Relaxed structures: ZnS0.6875Se0.0625Te0.25/Zn0.5Mg0.5S0.5Se0.5 on Zn0.875Cd0.125Se(001)

Each layer is strained to the substrate's lattice, and an alloy is one quasirandom cell.

Bulk ZnS0.6875Se0.0625Te0.25, strained in its (001) plane (11 S, 1 Se, 4 Te and 16 Zn atoms), relaxed in r2SCAN+rVV10:
32
Lattice="8.0695 0 0 0 8.0695 0 0 0 10.7698" pbc="T T T"
Zn 8.064 4.047 0.634
Zn 8.05 8.057 0.67
Zn 4.02 4.036 0.942
Zn 4.049 0.001 0.987
S 1.918 4.053 2.048
S 6.137 4.05 2.039
S 6.147 8.054 2.047
S 1.927 8.053 2.055
Zn 6.214 2.002 3.239
Zn 1.84 2.022 3.275
Zn 6.142 6.071 3.307
Zn 1.925 6.052 3.352
Te 4.05 1.995 4.663
S 8.04 1.989 4.67
Se 4.062 6.08 4.657
S 8.043 6.078 4.663
Zn 7.939 4.039 5.844
Zn 8.056 8.059 5.976
Zn 4.219 4.128 6.113
Zn 4.048 7.984 6.219
S 6.168 4.048 7.386
Te 1.952 4.052 7.37
S 1.929 8.051 7.359
S 6.142 8.051 7.372
Zn 6.213 1.999 8.649
Zn 6.231 6.062 8.662
Zn 1.847 1.863 8.759
Zn 1.831 6.207 8.793
Te 4.054 1.994 10.132
S 8.04 1.99 10.146
Te 4.058 6.077 10.132
S 8.034 6.078 10.155

Bulk Zn0.5Mg0.5S0.5Se0.5, strained in its (001) plane (8 Mg, 8 S, 8 Se and 8 Zn atoms), relaxed in r2SCAN+rVV10:
32
Lattice="8.0695 0 0 0 8.0695 0 0 0 11.1251" pbc="T T T"
Mg 0.109 4.142 0.749
Mg 3.929 4.05 0.676
Mg 4.02 8.025 0.739
Zn 0.039 7.983 0.78
S 6.111 7.965 2.036
Se 6.031 4.106 2.111
S 1.97 8.047 2.119
S 2.04 4.054 2.21
Mg 6.061 1.905 3.419
Zn 1.988 1.985 3.392
Zn 2.052 6.085 3.444
Zn 6.014 6.131 3.488
S 4.017 6.154 4.747
Se 3.953 1.939 4.832
Se 0.016 6.07 4.831
Se 0.066 1.997 4.896
Mg 4.03 4.145 6.137
Zn 0.033 4.058 6.233
Zn 3.945 7.983 6.212
Zn 0.086 8.041 6.285
Se 6.026 8.064 7.543
Se 6.092 4.074 7.619
S 2.036 7.977 7.605
Se 1.996 4.104 7.682
Mg 2.07 1.914 9.024
Mg 5.996 2.013 9.091
Zn 1.994 6.135 9.064
Mg 6.055 6.103 9.149
S 3.937 6.068 10.405
Se 0.024 1.952 10.538
S 4.009 1.983 10.492
S 0.087 6.14 10.453

A superlattice of the two layers (12 Mg, 29 S, 14 Se, 5 Te and 36 Zn atoms), relaxed in r2SCAN:
96
Lattice="8.0695 0 0 0 8.0695 0 0 0 32.8699" pbc="T T T"
Zn 0.017 4.073 0.716
Zn 4.017 4.105 0.712
Zn 0.04 8.036 0.712
Zn 3.998 8.002 0.724
S 6.071 8.035 1.907
S 1.999 4.076 2.001
S 6.066 4.067 1.954
S 1.998 8.03 2.015
Zn 6.163 1.985 3.129
Zn 1.887 2.024 3.215
Zn 6.097 6.083 3.235
Zn 1.958 6.046 3.326
S 8.026 1.979 4.55
Te 4.061 1.991 4.64
S 8.025 6.071 4.58
Se 4.067 6.082 4.651
Zn 7.932 4.019 5.78
Zn 8.045 8.055 5.909
Zn 4.221 4.123 6.087
Zn 4.042 7.987 6.2
Te 1.938 4.043 7.332
S 1.912 8.052 7.328
S 6.145 8.05 7.341
S 6.173 4.043 7.351
Zn 6.204 1.999 8.628
Zn 6.216 6.058 8.64
Zn 1.833 1.86 8.746
Zn 1.822 6.201 8.764
Te 4.051 1.991 10.124
S 8.023 1.989 10.128
Te 4.05 6.067 10.129
S 8.021 6.077 10.135
Zn 8.051 4.046 11.392
Zn 8.027 8.058 11.428
Zn 4.02 4.025 11.724
Zn 4.072 8.067 11.757
S 1.892 4.04 12.81
S 6.153 4.041 12.832
S 1.914 8.059 12.781
S 6.158 8.056 12.867
Zn 1.821 1.99 14.04
Zn 6.245 2.017 14.089
Zn 6.173 6.046 14.126
Zn 1.888 6.076 14.07
Te 4.019 2.015 15.426
Se 4.01 6.058 15.361
S 0.016 1.951 15.542
S 0.022 6.105 15.502
Mg 0.072 4.05 16.853
Zn 0.023 8.036 16.869
Mg 3.959 4.17 17.036
Mg 4.024 7.937 17.058
S 1.914 8.047 18.317
S 6.158 7.986 18.266
S 1.969 4.062 18.414
Se 6.095 4.106 18.375
Zn 1.985 1.99 19.607
Mg 6.096 1.91 19.671
Zn 1.998 6.087 19.666
Zn 6.056 6.148 19.725
S 4.009 6.153 20.947
Se 3.959 1.94 21.046
Se 0.017 6.076 21.112
Se 0.087 2.001 21.157
Mg 4.015 4.145 22.359
Zn 3.947 7.981 22.435
Zn 0.029 4.057 22.508
Zn 0.09 8.051 22.555
Se 6.022 8.05 23.795
Se 2.004 4.111 23.938
Se 6.072 4.061 23.87
S 2.051 7.984 23.856
Mg 2.066 1.919 25.268
Mg 6.008 1.994 25.341
Zn 2.005 6.144 25.323
Mg 6.078 6.087 25.405
S 4.01 1.988 26.728
S 0.098 6.149 26.725
S 3.954 6.087 26.653
Se 0.029 1.941 26.803
Mg 3.934 4.06 28.021
Mg 0.11 4.138 28.127
Mg 4.005 8.043 28.114
Zn 0.036 7.984 28.211
S 6.081 7.98 29.448
Se 6.021 4.125 29.459
S 1.995 8.05 29.537
S 2.061 4.057 29.573
Zn 2.031 2.009 30.796
Mg 6.066 1.955 30.791
Zn 2.096 6.066 30.852
Zn 5.97 6.117 30.884
Se 0.068 2.018 32.245
Se 0.011 6.058 32.164
S 4.022 6.069 32.228
Se 3.989 2.006 32.261
